Relaxed structures from a DFT study of interstitial H near the interface of SiO2 on Si(110)

They can include metastable forms and reference structures, such as a clean host or a free molecule. Learned potentials proposed many of the starting structures, and made any amorphous part.

A periodic cell (H7O73Si152, net moment 1 μB), relaxed in r2SCAN:
232
Lattice="10.8886 0 0 0 11.5491 0 -0.1241 0.8352 31.0585" pbc="T T T"
Si 1.51 4.083 0.529
Si 1.472 0.289 0.623
Si 7.916 2.155 0.626
Si 2.864 6.02 0.681
Si 7.942 6.065 0.674
Si 1.427 7.868 0.707
Si 2.705 9.846 0.715
Si 6.634 0.193 0.806
Si 2.88 2.173 0.759
Si 8.061 9.89 0.836
Si 6.649 4.117 0.851
Si 6.665 8.016 0.877
Si 9.488 2.185 2.429
Si 0.023 4.094 2.433
Si -0.003 0.281 2.501
Si 9.507 6.014 2.466
Si 10.867 7.931 2.57
Si 9.535 9.888 2.635
Si 5.344 0.224 2.741
Si 4.051 6.017 2.703
Si 3.979 9.865 2.697
Si 4.031 2.175 2.778
Si 5.376 4.092 2.782
Si 5.36 7.97 2.787
Si 8.171 2.179 4.448
Si 1.285 0.267 4.508
Si 1.283 4.106 4.471
Si 8.17 6.021 4.467
Si 1.294 7.946 4.538
Si 6.808 0.255 4.566
Si 2.63 2.184 4.619
Si 6.822 4.102 4.594
Si 2.64 6.023 4.565
Si 6.818 7.954 4.602
Si 2.623 9.882 4.586
Si 8.165 9.882 4.563
Si 9.493 2.189 6.415
Si 10.847 4.113 6.424
Si 9.492 6.04 6.427
Si 5.423 0.269 6.476
Si 10.849 0.265 6.458
Si 4.055 2.199 6.492
Si 5.429 4.116 6.492
Si 4.056 6.039 6.46
Si 5.422 7.963 6.498
Si 10.85 7.957 6.476
Si 4.053 9.895 6.47
Si 9.502 9.891 6.492
Si 1.341 4.128 8.346
Si 1.348 0.277 8.372
Si 6.778 0.278 8.397
Si 2.699 2.202 8.406
Si 8.134 2.199 8.352
Si 6.782 4.127 8.405
Si 2.703 6.046 8.386
Si 8.131 6.052 8.36
Si 1.351 7.975 8.386
Si 6.777 7.978 8.419
Si 2.706 9.899 8.406
Si 8.132 9.899 8.405
Si -0.013 0.281 10.3
Si 5.424 0.283 10.322
Si 4.063 2.21 10.323
Si 9.513 2.207 10.268
Si -0.021 4.136 10.273
Si 5.425 4.132 10.326
Si 4.068 6.06 10.308
Si 9.511 6.066 10.273
Si -0.007 7.983 10.315
Si 5.427 7.984 10.349
Si 4.067 9.908 10.335
Si 9.52 9.906 10.305
Si 2.691 2.214 12.232
Si 8.154 2.21 12.197
Si 1.342 4.149 12.199
Si 6.802 4.143 12.232
Si 2.708 6.068 12.226
Si 8.157 6.07 12.202
Si 8.17 9.911 12.231
Si 1.344 11.834 12.232
Si 6.803 11.829 12.228
Si 1.349 7.994 12.251
Si 6.799 8.002 12.269
Si 2.709 9.915 12.268
Si 4.087 2.204 14.124
Si 9.535 2.212 14.102
Si -0.012 4.144 14.124
Si 5.428 4.135 14.147
Si 4.1 6.09 14.128
Si 9.516 6.081 14.119
Si 5.436 11.843 14.149
Si -0.006 7.997 14.189
Si 5.432 8.016 14.205
Si 4.055 9.927 14.22
Si 9.514 9.913 14.167
Si -0.006 11.836 14.166
Si 8.222 2.219 16.037
Si 1.477 4.128 15.954
Si 2.735 6.087 16.028
Si 8.091 6.075 15.989
Si 2.788 2.185 16.069
Si 6.802 4.118 16.052
Si 8.095 9.927 16.052
Si 1.341 11.869 16.109
Si 6.794 11.873 16.068
Si 1.323 7.99 16.152
Si 6.722 8.011 16.188
Si 2.691 9.92 16.179
Si 9.519 5.96 17.809
Si 9.646 2.351 17.937
Si 0.188 4.21 17.85
Si 4.136 2.201 18.015
Si 5.473 4.128 18.003
Si 4.047 6 17.966
Si 10.704 7.982 18.002
Si 9.435 9.978 17.951
Si -0.037 11.842 18.042
Si 5.467 11.811 18.015
Si 5.304 7.953 18.155
Si 4 9.986 18.173
O 8.619 5.542 19.143
H 3.233 2.22 19.208
O 8.626 2.787 19.172
O 1.008 4.353 19.297
O 3.121 5.951 19.332
O 6.388 4.156 19.39
O 8.549 10.091 19.354
O 0.859 11.623 19.418
O 6.436 11.715 19.356
O 6.123 7.673 19.591
O 3.125 10.28 19.566
Si 7.97 4.17 19.712
Si 1.917 5.341 20.206
Si 0.289 7.926 20.287
Si 7.45 10.845 20.254
Si 1.76 10.665 20.361
O 1.057 6.578 20.799
O 1.038 9.282 20.798
H 9.852 7.925 20.941
Si 6.133 8.185 21.112
O 6.694 9.702 21.126
O 8.26 4.178 21.284
O 8.12 11.873 21.315
O 2.503 4.508 21.457
O 4.645 8.225 21.776
O 1.937 11.46 21.76
O 6.985 7.208 22.118
O 3.118 2.098 22.397
O 4.965 3.985 22.366
Si 3.367 3.694 22.517
Si 8.725 4.61 22.74
Si 7.723 0.836 22.79
O 6.637 2.021 22.78
O 9.19 6.167 22.872
Si 2.096 0.981 22.954
O 9.972 3.722 23.232
Si 8.094 7.277 23.31
Si 6.095 3.41 23.387
Si 4.46 8.333 23.376
O 0.727 1.697 23.455
O 8.427 8.87 23.473
O 9.055 1.267 23.577
O 7.378 4.372 23.638
O 7.031 11.185 23.599
O 3.21 9.265 23.754
H 0.372 9.637 23.893
Si 10.22 2.303 23.966
O 4.163 6.853 23.989
O 5.82 8.939 24.04
O 2.945 4.067 24.051
Si 7.228 9.721 24.196
O 2.672 11.748 24.259
O 0.791 9.879 24.721
Si 2.374 10.229 24.749
O 5.341 3.233 24.825
O 7.801 6.877 24.891
Si 3.899 3.78 25.336
Si 3.642 6.672 25.513
O 10.117 2.565 25.574
O 2.033 6.913 25.59
O 7.588 9.916 25.769
O 10.293 7.144 25.901
O 4.04 5.214 26.093
Si 8.815 6.492 26.092
O 9.029 4.902 26.186
O 3.229 2.67 26.287
O 2.822 9.996 26.295
H 6.713 0.719 26.355
O 4.366 7.835 26.361
Si 0.83 6.973 26.649
Si 9.442 3.438 26.754
Si 6.741 10.873 26.779
O 5.267 10.289 26.929
Si 4.047 9.262 27.054
O 8.106 2.779 27.403
O 8.252 7.152 27.507
O 1.353 1.266 27.572
O 0.882 5.687 27.597
Si 2.637 2.246 27.717
O 1.02 8.218 27.67
O 10.454 3.554 28.015
H 9.133 8.565 28.056
O 7.443 10.74 28.246
O 9.836 11.936 28.313
O 9.667 9.327 28.431
O 2.158 3.58 28.502
O 3.741 1.45 28.594
Si 0.788 4.434 28.598
O 7.377 4.976 28.607
O 3.84 8.892 28.618
Si 0.516 12.094 28.741
O 5.89 2.873 28.831
Si 7.417 3.37 28.754
Si 7.404 6.558 28.8
O 5.903 7.16 28.82
Si 0.452 9.087 28.86
O 1.051 10.562 28.866
Si 8.872 10.802 28.912
Si 4.747 7.988 29.629
Si 4.794 2.04 29.678
O 8.271 2.943 30.069
O 0.557 4.887 30.127
O 8.277 6.987 30.099
O 0.612 1.261 30.174
O 0.446 8.468 30.319
O 3.752 6.984 30.413
O 5.557 0.872 30.492
O 8.88 10.749 30.493
O 5.52 8.982 30.63
H 3.502 10.681 30.611
O 3.982 2.991 30.693
H 5.597 5.016 30.747

A periodic cell (H7O73Si152, charge -1), relaxed in r2SCAN:
232
Lattice="10.8886 0 0 0 11.5491 0 -0.1241 0.8352 31.0585" pbc="T T T"
Si 1.588 4.11 0.486
Si 1.526 0.32 0.597
Si 7.973 2.178 0.619
Si 7.991 6.099 0.598
Si 2.959 2.19 0.707
Si 2.908 6.061 0.689
Si 1.46 7.896 0.678
Si 2.744 9.87 0.693
Si 6.697 0.208 0.821
Si 6.706 4.146 0.827
Si 8.122 9.918 0.803
Si 6.719 8.045 0.856
Si 9.541 2.211 2.428
Si 0.078 4.12 2.397
Si 9.553 6.04 2.419
Si 0.05 0.307 2.488
Si 0.03 7.957 2.56
Si 9.587 9.91 2.619
Si 5.38 0.259 2.736
Si 4.105 6.05 2.704
Si 4.021 9.893 2.677
Si 4.077 2.212 2.753
Si 5.431 4.125 2.763
Si 5.411 8.004 2.772
Si 8.212 2.201 4.438
Si 8.217 6.043 4.431
Si 1.322 0.289 4.499
Si 1.314 4.131 4.452
Si 1.328 7.967 4.533
Si 8.208 9.907 4.543
Si 6.841 0.277 4.558
Si 2.668 2.213 4.593
Si 6.86 4.124 4.582
Si 2.682 6.046 4.555
Si 6.859 7.975 4.589
Si 2.664 9.904 4.567
Si -0.012 0.28 6.444
Si 9.518 2.2 6.408
Si -0.018 4.13 6.405
Si 9.515 6.053 6.409
Si 5.446 0.281 6.461
Si 4.077 2.208 6.475
Si 5.455 4.126 6.475
Si 4.079 6.046 6.456
Si -0.015 7.973 6.465
Si 5.448 7.973 6.479
Si 4.077 9.902 6.459
Si 9.525 9.903 6.481
Si 8.15 2.202 8.341
Si 1.349 4.127 8.34
Si 8.147 6.054 8.343
Si 1.358 0.276 8.368
Si 6.785 0.278 8.391
Si 2.715 2.205 8.39
Si 6.79 4.127 8.399
Si 2.719 6.049 8.378
Si 1.357 7.973 8.383
Si 6.783 7.976 8.413
Si 2.721 9.899 8.392
Si 8.146 9.901 8.391
Si 4.06 2.202 10.318
Si 9.51 2.198 10.265
Si -0.021 4.13 10.264
Si 5.424 4.127 10.318
Si 4.064 6.052 10.31
Si 9.507 6.056 10.267
Si -0.01 7.976 10.309
Si 5.427 7.977 10.342
Si 4.063 9.899 10.332
Si 9.514 9.897 10.306
Si -0.015 11.822 10.291
Si 5.422 11.825 10.312
Si 2.679 2.199 12.224
Si 8.141 2.196 12.189
Si 1.329 4.134 12.198
Si 6.786 4.128 12.232
Si 2.698 6.055 12.225
Si 8.146 6.057 12.196
Si 8.157 9.898 12.232
Si 1.328 11.816 12.231
Si 6.786 11.813 12.226
Si 1.333 7.979 12.254
Si 6.783 7.985 12.273
Si 2.699 9.9 12.263
Si 4.061 2.183 14.121
Si 9.513 2.193 14.093
Si -0.034 4.125 14.118
Si 5.404 4.114 14.144
Si 4.073 6.071 14.137
Si 9.493 6.063 14.119
Si 5.412 11.822 14.14
Si -0.027 7.979 14.19
Si 5.412 7.995 14.21
Si 4.03 9.904 14.22
Si 9.488 9.892 14.176
Si -0.031 11.815 14.16
Si 8.198 2.199 16.022
Si 1.442 4.106 15.954
Si 6.772 4.094 16.049
Si 2.696 6.068 16.03
Si 8.06 6.053 15.983
Si 2.754 2.164 16.061
Si 8.066 9.905 16.064
Si 1.306 11.848 16.105
Si 6.771 11.854 16.053
Si 1.282 7.972 16.163
Si 6.689 7.987 16.201
Si 2.659 9.902 16.174
Si 9.481 5.936 17.809
Si 9.613 2.328 17.93
Si 0.153 4.189 17.855
Si 4.1 2.181 18.004
Si 5.43 4.111 17.996
Si 4.001 5.982 17.972
Si 10.657 7.961 18.013
Si 9.393 9.964 17.978
Si -0.066 11.819 18.046
Si 5.449 11.804 18.001
Si 5.253 7.938 18.169
Si 3.979 9.982 18.162
O 8.562 2.765 19.126
O 8.561 5.513 19.118
H 3.195 2.192 19.192
O 0.978 4.323 19.288
O 3.071 5.919 19.325
O 6.431 11.736 19.319
O 6.338 4.132 19.375
O 8.515 10.104 19.372
O 0.849 11.606 19.397
O 3.12 10.299 19.542
O 6.028 7.67 19.608
Si 7.92 4.141 19.71
Si 1.875 5.31 20.222
Si 0.258 7.913 20.302
Si 7.403 10.862 20.274
Si 1.754 10.658 20.36
O 1.055 9.254 20.734
O 1.001 6.547 20.779
H 9.82 7.952 20.939
Si 6.045 8.197 21.14
O 6.592 9.723 21.078
O 8.226 4.125 21.262
O 8.053 11.897 21.327
O 2.452 4.481 21.462
O 1.934 11.447 21.738
O 4.571 8.237 21.814
O 6.941 7.215 22.073
O 3.065 2.077 22.375
O 4.898 3.983 22.369
Si 3.309 3.668 22.545
Si 8.674 4.621 22.719
O 9.143 6.176 22.74
Si 7.65 0.845 22.823
O 6.56 2.027 22.795
Si 2.024 0.975 22.944
O 9.916 3.734 23.206
O 0.631 1.702 23.325
Si 8.079 7.296 23.254
Si 6.033 3.428 23.402
Si 4.385 8.352 23.434
O 8.372 8.9 23.38
O 8.969 1.302 23.611
O 7.318 4.396 23.595
O 6.952 11.17 23.577
O 3.207 9.373 23.792
Si 10.175 2.318 23.948
O 3.985 6.9 24.019
O 5.797 8.901 24.041
O 2.869 4.015 24.068
Si 7.195 9.708 24.188
O 2.536 11.794 24.289
O 0.74 9.957 24.689
O 5.287 3.276 24.839
O 7.823 6.882 24.804
Si 2.316 10.266 24.812
H 0.395 9.088 24.936
Si 3.841 3.823 25.366
O 10.178 2.593 25.547
Si 3.431 6.723 25.56
O 1.857 7 25.65
O 7.604 9.921 25.735
O 10.307 7.251 25.782
Si 8.86 6.564 26.036
O 9.085 4.946 26.066
O 3.965 5.266 26.062
O 2.851 10.101 26.337
H 6.696 12.238 26.334
O 3.225 2.712 26.354
O 4.264 7.85 26.381
Si 9.561 3.546 26.71
Si 6.777 10.85 26.791
Si 0.678 6.9 26.917
O 5.316 10.232 26.954
Si 4.031 9.281 27.079
O 8.06 7.093 27.35
O 8.268 2.861 27.429
O 1.429 1.211 27.61
O 1.58 5.632 27.603
O 1.125 8.277 27.732
Si 2.697 2.196 27.776
O 10.638 3.739 27.898
H 10.438 6.492 27.901
O 7.502 10.797 28.239
O 9.886 11.973 28.337
O 9.72 9.365 28.502
O 3.863 1.4 28.587
Si 1.014 4.498 28.569
O 2.23 3.422 28.716
O 7.404 4.987 28.718
Si 7.433 6.592 28.733
O 3.87 8.942 28.662
O 6.032 2.816 28.85
Si 7.538 3.394 28.766
Si 0.556 12.061 28.771
O 5.916 7.16 28.865
Si 0.395 9.107 28.87
Si 8.964 10.742 28.872
O 1.118 10.563 29.007
Si 4.782 8.022 29.629
Si 4.905 2.004 29.661
O 8.382 2.963 30.102
O 0.657 4.943 30.105
O 8.301 7.033 30.054
O 0.642 1.294 30.196
O 0.46 8.47 30.367
O 5.635 0.842 30.521
O 3.811 7.019 30.46
O 8.887 10.847 30.485
H 3.576 10.713 30.622
O 4.109 2.952 30.71
O 5.547 9.02 30.652
H 5.608 5.022 30.767

A periodic cell (H7O73Si152, charge -1), relaxed in r2SCAN:
232
Lattice="10.8886 0 0 0 11.5491 0 -0.1241 0.8352 31.0585" pbc="T T T"
Si 1.519 4.091 0.541
Si 1.53 0.329 0.628
Si 7.932 2.155 0.626
Si 7.965 6.097 0.623
Si 1.428 7.906 0.623
Si 2.857 6.046 0.666
Si 2.73 9.868 0.684
Si 6.627 0.211 0.831
Si 2.925 2.214 0.786
Si 6.688 4.139 0.838
Si 6.684 8.046 0.826
Si 8.08 9.936 0.787
Si 9.505 2.195 2.434
Si 0.025 4.116 2.435
Si 9.52 6.046 2.442
Si 0.014 0.292 2.49
Si -0.002 7.963 2.526
Si 9.532 9.906 2.622
Si 4.068 6.05 2.688
Si 3.996 9.883 2.679
Si 5.353 0.248 2.767
Si 4.075 2.215 2.799
Si 5.412 4.134 2.773
Si 5.393 7.998 2.76
Si 8.184 2.194 4.446
Si 1.296 0.28 4.5
Si 1.289 4.127 4.469
Si 2.656 6.045 4.55
Si 8.194 6.046 4.452
Si 1.297 7.964 4.513
Si 6.82 0.267 4.579
Si 2.64 2.206 4.613
Si 6.84 4.126 4.593
Si 6.828 7.97 4.592
Si 2.639 9.895 4.568
Si 8.184 9.897 4.561
Si 10.857 0.273 6.45
Si 9.499 2.193 6.413
Si 10.851 4.124 6.42
Si 9.498 6.049 6.423
Si 5.423 0.273 6.477
Si 4.056 2.201 6.49
Si 5.433 4.121 6.482
Si 4.056 6.04 6.454
Si 5.425 7.966 6.484
Si 10.859 7.966 6.461
Si 4.054 9.894 6.462
Si 9.509 9.894 6.491
Si 8.134 2.193 8.347
Si 1.343 0.269 8.373
Si 6.771 0.268 8.401
Si 2.701 2.197 8.405
Si 1.334 4.119 8.351
Si 6.775 4.119 8.405
Si 2.704 6.041 8.38
Si 8.132 6.047 8.354
Si 1.344 7.965 8.381
Si 6.768 7.968 8.415
Si 2.706 9.892 8.398
Si 8.132 9.892 8.399
Si 4.052 2.192 10.329
Si 9.5 2.189 10.27
Si -0.031 4.12 10.275
Si 5.416 4.117 10.327
Si 4.056 6.042 10.309
Si 9.498 6.047 10.275
Si -0.019 7.966 10.311
Si 5.417 7.968 10.346
Si 4.053 9.889 10.337
Si 9.505 9.887 10.31
Si -0.025 11.813 10.298
Si 5.413 11.815 10.324
Si 2.676 2.189 12.236
Si 8.137 2.184 12.195
Si 1.325 4.122 12.206
Si 6.783 4.116 12.24
Si 2.694 6.043 12.224
Si 8.142 6.045 12.205
Si 8.154 9.886 12.236
Si 1.325 11.806 12.236
Si 6.783 11.801 12.234
Si 1.33 7.967 12.255
Si 6.78 7.974 12.274
Si 2.695 9.89 12.269
Si 4.062 2.17 14.132
Si 9.513 2.18 14.097
Si -0.032 4.111 14.129
Si 9.495 6.048 14.126
Si 4.077 6.056 14.129
Si 5.406 4.101 14.156
Si -0.025 7.965 14.194
Si 5.413 7.982 14.209
Si 4.031 9.891 14.224
Si 9.493 9.88 14.174
Si -0.027 11.804 14.167
Si 5.414 11.81 14.15
Si 8.203 2.187 16.028
Si 1.449 4.09 15.963
Si 8.068 6.038 15.993
Si 2.705 6.051 16.02
Si 2.763 2.148 16.076
Si 6.775 4.082 16.065
Si 8.075 9.893 16.058
Si 1.313 11.832 16.114
Si 6.776 11.841 16.062
Si 1.292 7.954 16.163
Si 6.701 7.976 16.192
Si 2.665 9.884 16.181
Si 9.493 5.921 17.817
Si 9.623 2.312 17.933
Si 0.167 4.175 17.869
Si 4.113 2.165 18.022
Si 5.441 4.099 18.024
Si 4.016 5.977 17.956
Si 10.674 7.944 18.016
Si 9.403 9.94 17.971
Si 5.455 11.781 18.012
Si -0.062 11.801 18.053
Si 5.279 7.921 18.158
Si 3.986 9.959 18.169
O 8.559 2.746 19.118
O 8.576 5.498 19.127
H 3.204 2.171 19.207
O 0.998 4.315 19.301
O 3.053 5.965 19.287
O 6.433 11.692 19.33
O 6.354 4.128 19.404
O 8.511 10.052 19.355
O 0.855 11.591 19.402
O 3.121 10.273 19.547
O 6.08 7.625 19.579
Si 7.942 4.124 19.721
Si 1.899 5.323 20.211
Si 0.265 7.904 20.308
Si 7.412 10.809 20.272
Si 1.761 10.646 20.368
O 1.011 6.54 20.795
O 1.052 9.248 20.753
H 9.825 7.933 20.941
Si 6.075 8.135 21.119
O 6.606 9.665 21.076
O 8.303 4.092 21.264
O 8.082 11.837 21.313
O 2.546 4.519 21.432
O 4.576 8.151 21.747
O 1.949 11.446 21.74
O 6.961 7.143 22.06
O 3.097 2.094 22.298
O 4.986 3.942 22.343
Si 3.387 3.67 22.497
Si 8.751 4.567 22.728
Si 7.718 0.779 22.823
O 6.626 1.967 22.799
O 9.182 6.135 22.777
Si 2.12 0.973 22.939
O 10.004 3.695 23.223
Si 8.081 7.237 23.258
O 0.753 1.675 23.446
Si 6.107 3.371 23.388
Si 4.399 8.305 23.363
O 8.382 8.823 23.404
O 9.076 1.253 23.524
O 7.397 4.329 23.6
O 7.04 11.114 23.591
O 3.171 9.27 23.73
O 5.79 8.883 23.938
Si 10.239 2.266 23.967
O 2.95 4.019 24.022
O 4.057 6.837 23.977
Si 7.202 9.65 24.231
O 2.799 11.794 24.213
O 0.877 10.2 24.742
O 5.352 3.264 24.822
O 7.815 6.803 24.817
Si 2.491 10.303 24.79
H 0.39 9.392 24.916
Si 3.9 3.784 25.326
Si 3.608 6.694 25.537
O 10.144 2.535 25.566
O 2.005 6.956 25.668
O 7.513 9.747 25.771
O 10.285 7.155 25.894
O 9.083 4.876 26.103
O 3.989 5.214 26.079
Si 8.807 6.471 26.057
O 3.252 2.674 26.284
O 4.421 7.809 26.338
O 3.081 10.067 26.273
H 6.038 12.129 26.273
H 8.226 11.816 26.39
Si 9.47 3.434 26.73
Si 0.792 7.071 26.723
Si 6.959 11.048 26.756
Si 4.255 9.259 27.079
O 5.569 10.076 27.185
O 8.135 2.818 27.412
O 8.145 7.019 27.422
O 1.369 1.338 27.586
O 0.962 8.391 27.623
Si 2.65 2.303 27.721
O 0.848 5.837 27.746
O 10.491 3.607 27.982
O 7.406 11.005 28.409
O 9.869 12.124 28.436
O 2.19 3.676 28.466
O 9.659 9.521 28.493
O 3.73 1.516 28.635
Si 0.797 4.487 28.604
O 3.812 8.796 28.599
Si 7.471 3.35 28.782
O 7.419 4.951 28.759
Si 7.434 6.551 28.782
Si 0.326 9.242 28.824
Si 0.547 12.169 28.774
O 5.942 2.859 28.892
O 5.917 7.101 28.895
O 1.112 10.657 28.946
Si 8.897 10.905 28.911
Si 4.745 7.963 29.614
Si 4.802 2.071 29.699
O 8.322 2.896 30.105
O 8.318 7.003 30.086
O 0.737 1.393 30.193
O 0.555 4.835 30.172
O 0.47 8.518 30.272
O 3.772 6.95 30.444
O 5.486 0.905 30.585
H 3.551 10.71 30.605
O 8.945 10.91 30.55
O 4.004 3.061 30.712
O 5.473 8.974 30.652
H 5.59 5.026 30.781

A periodic cell (H7O73Si152, charge -1), relaxed in r2SCAN:
232
Lattice="10.8886 0 0 0 11.5491 0 -0.1241 0.8352 31.0585" pbc="T T T"
Si 1.501 4.124 0.458
Si 1.483 0.319 0.585
Si 7.913 2.188 0.602
Si 7.929 6.114 0.566
Si 2.882 2.214 0.707
Si 2.805 6.078 0.71
Si 1.38 7.923 0.697
Si 2.7 9.873 0.704
Si 6.635 0.223 0.81
Si 6.651 4.159 0.812
Si 6.659 8.056 0.845
Si 8.064 9.931 0.784
Si 9.482 2.217 2.416
Si 0.01 4.129 2.381
Si 9.487 6.052 2.403
Si -0.004 0.314 2.472
Si 10.844 7.974 2.57
Si 9.518 9.927 2.614
Si 5.333 0.27 2.734
Si 4.026 2.225 2.744
Si 4.054 6.057 2.699
Si 3.982 9.899 2.681
Si 5.386 4.135 2.755
Si 5.369 8.008 2.772
Si 8.169 2.208 4.435
Si 1.268 4.138 4.435
Si 8.173 6.049 4.428
Si 1.279 0.296 4.486
Si 1.283 7.975 4.529
Si 8.158 9.918 4.546
Si 6.794 0.288 4.559
Si 2.625 2.22 4.588
Si 6.815 4.131 4.578
Si 2.638 6.053 4.553
Si 6.816 7.98 4.59
Si 2.623 9.911 4.567
Si 10.845 0.285 6.44
Si 9.486 2.205 6.403
Si 10.84 4.134 6.399
Si 9.483 6.057 6.404
Si 5.409 0.288 6.466
Si 4.04 2.214 6.472
Si 5.42 4.13 6.476
Si 4.044 6.05 6.454
Si 5.413 7.977 6.483
Si 10.841 7.977 6.466
Si 4.043 9.907 6.458
Si 9.492 9.909 6.477
Si 8.128 2.204 8.343
Si 1.325 4.129 8.336
Si 8.125 6.056 8.343
Si 1.334 0.279 8.365
Si 6.762 0.28 8.391
Si 2.692 2.207 8.393
Si 6.767 4.128 8.399
Si 2.696 6.051 8.382
Si 1.334 7.975 8.383
Si 6.76 7.978 8.413
Si 2.698 9.902 8.396
Si 8.123 9.903 8.392
Si 4.047 2.201 10.319
Si 9.497 2.198 10.267
Si -0.034 4.129 10.267
Si 5.413 4.126 10.325
Si 4.052 6.051 10.312
Si 9.493 6.056 10.267
Si -0.023 7.974 10.313
Si 5.415 7.976 10.348
Si 4.051 9.898 10.335
Si 9.501 9.896 10.304
Si -0.028 11.822 10.294
Si 5.411 11.824 10.318
Si 2.676 2.196 12.231
Si 8.142 2.193 12.198
Si 1.325 4.131 12.2
Si 6.785 4.124 12.238
Si 2.696 6.051 12.232
Si 8.145 6.053 12.201
Si 8.157 9.894 12.236
Si 1.326 11.812 12.232
Si 6.785 11.809 12.229
Si 1.331 7.974 12.256
Si 6.782 7.982 12.278
Si 2.697 9.897 12.27
Si 4.069 2.178 14.125
Si 9.523 2.187 14.102
Si -0.023 4.12 14.129
Si 4.082 6.064 14.141
Si 9.5 6.055 14.122
Si 5.418 11.815 14.147
Si 5.413 4.108 14.156
Si -0.017 7.97 14.198
Si 5.42 7.988 14.22
Si 4.037 9.896 14.226
Si 9.498 9.884 14.175
Si -0.019 11.808 14.168
Si 8.211 2.19 16.034
Si 1.465 4.102 15.962
Si 8.075 6.044 15.99
Si 2.728 6.061 16.048
Si 2.777 2.158 16.072
Si 6.785 4.086 16.065
Si 8.08 9.895 16.062
Si 1.335 11.838 16.109
Si 6.784 11.844 16.058
Si 1.303 7.958 16.168
Si 6.705 7.977 16.211
Si 2.683 9.883 16.191
Si 9.502 5.929 17.812
Si 9.634 2.319 17.938
Si 0.173 4.182 17.859
Si 4.126 2.165 18.019
Si 5.463 4.094 18.031
Si 4.041 5.971 17.997
Si 10.684 7.949 18.019
Si 9.427 9.954 17.962
Si -0.04 11.812 18.042
Si 5.465 11.779 18.008
Si 5.317 7.913 18.216
Si 4.01 9.95 18.185
O 8.595 2.755 19.142
O 8.584 5.504 19.12
H 3.214 2.174 19.202
O 0.997 4.32 19.293
O 3.092 5.916 19.335
O 6.448 11.694 19.322
O 6.378 4.114 19.408
O 8.559 10.098 19.357
O 0.871 11.591 19.394
O 6.144 7.632 19.627
O 3.14 10.278 19.555
Si 7.965 4.133 19.737
Si 1.897 5.303 20.228
Si 0.278 7.906 20.313
Si 7.449 10.843 20.268
Si 1.773 10.649 20.365
O 1.03 6.543 20.792
O 1.068 9.251 20.751
H 9.838 7.937 20.945
O 6.688 9.69 21.095
Si 6.181 8.151 21.17
O 8.315 4.131 21.28
O 8.09 11.905 21.296
O 2.484 4.465 21.46
O 1.958 11.459 21.732
O 4.681 8.191 21.799
O 7.054 7.214 22.162
O 3.111 2.074 22.411
O 4.943 3.972 22.356
Si 3.355 3.668 22.544
Si 7.702 0.836 22.8
O 6.621 2.029 22.797
Si 8.746 4.623 22.753
O 9.242 6.164 22.778
Si 2.079 0.956 22.963
O 9.966 3.698 23.24
O 0.707 1.679 23.409
Si 6.087 3.432 23.391
Si 8.198 7.273 23.383
Si 4.5 8.324 23.409
O 8.461 8.9 23.446
O 9.041 1.253 23.565
O 7.358 4.408 23.583
O 7.009 11.162 23.554
O 3.245 9.264 23.745
Si 10.213 2.278 23.973
O 4.196 6.852 24.024
O 2.928 4.062 24.062
O 5.856 8.934 24.054
Si 7.269 9.719 24.207
O 2.64 11.722 24.261
O 0.781 9.954 24.579
H 0.357 9.104 24.743
Si 2.367 10.192 24.744
O 5.332 3.279 24.828
O 8.009 6.876 24.916
Si 3.888 3.813 25.357
O 10.143 2.494 25.578
Si 3.66 6.721 25.555
O 2.083 7.083 25.606
O 10.403 7.216 25.761
O 7.621 9.988 25.76
O 9.045 4.845 25.975
O 4.006 5.239 26.114
H 6.689 0.755 26.323
O 3.239 2.692 26.311
Si 8.961 6.49 26.324
O 2.843 9.97 26.282
O 4.447 7.849 26.398
Si 9.47 3.477 26.691
Si 0.845 6.991 26.665
Si 6.766 10.918 26.784
O 5.288 10.325 26.938
Si 4.085 9.28 27.056
O 7.75 7.18 27.284
O 8.154 2.821 27.408
O 1.195 5.619 27.451
O 1.396 1.226 27.567
Si 2.65 2.229 27.73
H 9.721 6.248 27.688
O 1.009 8.159 27.779
O 10.5 3.623 27.944
O 7.453 10.857 28.252
O 9.859 11.976 28.323
Si 0.849 4.475 28.516
O 9.659 9.375 28.481
O 3.778 1.444 28.595
O 2.162 3.516 28.58
O 3.841 8.944 28.625
Si 7.467 3.402 28.748
O 7.366 4.995 28.699
Si 7.328 6.607 28.71
Si 0.536 12.052 28.724
O 5.95 2.853 28.856
Si 0.323 9.101 28.862
O 1.088 10.538 28.91
Si 8.92 10.763 28.866
O 5.791 7.081 28.965
Si 4.824 2.045 29.665
Si 4.69 8.022 29.651
O 0.602 4.981 30.049
O 8.226 7.057 30.023
O 8.312 2.959 30.085
O 0.649 1.269 30.155
O 0.394 8.51 30.37
O 5.539 0.879 30.531
O 3.658 7.065 30.452
O 8.858 10.854 30.482
H 3.508 10.701 30.614
O 4.013 3.006 30.69
O 5.453 9.028 30.667
H 5.539 5.029 30.766
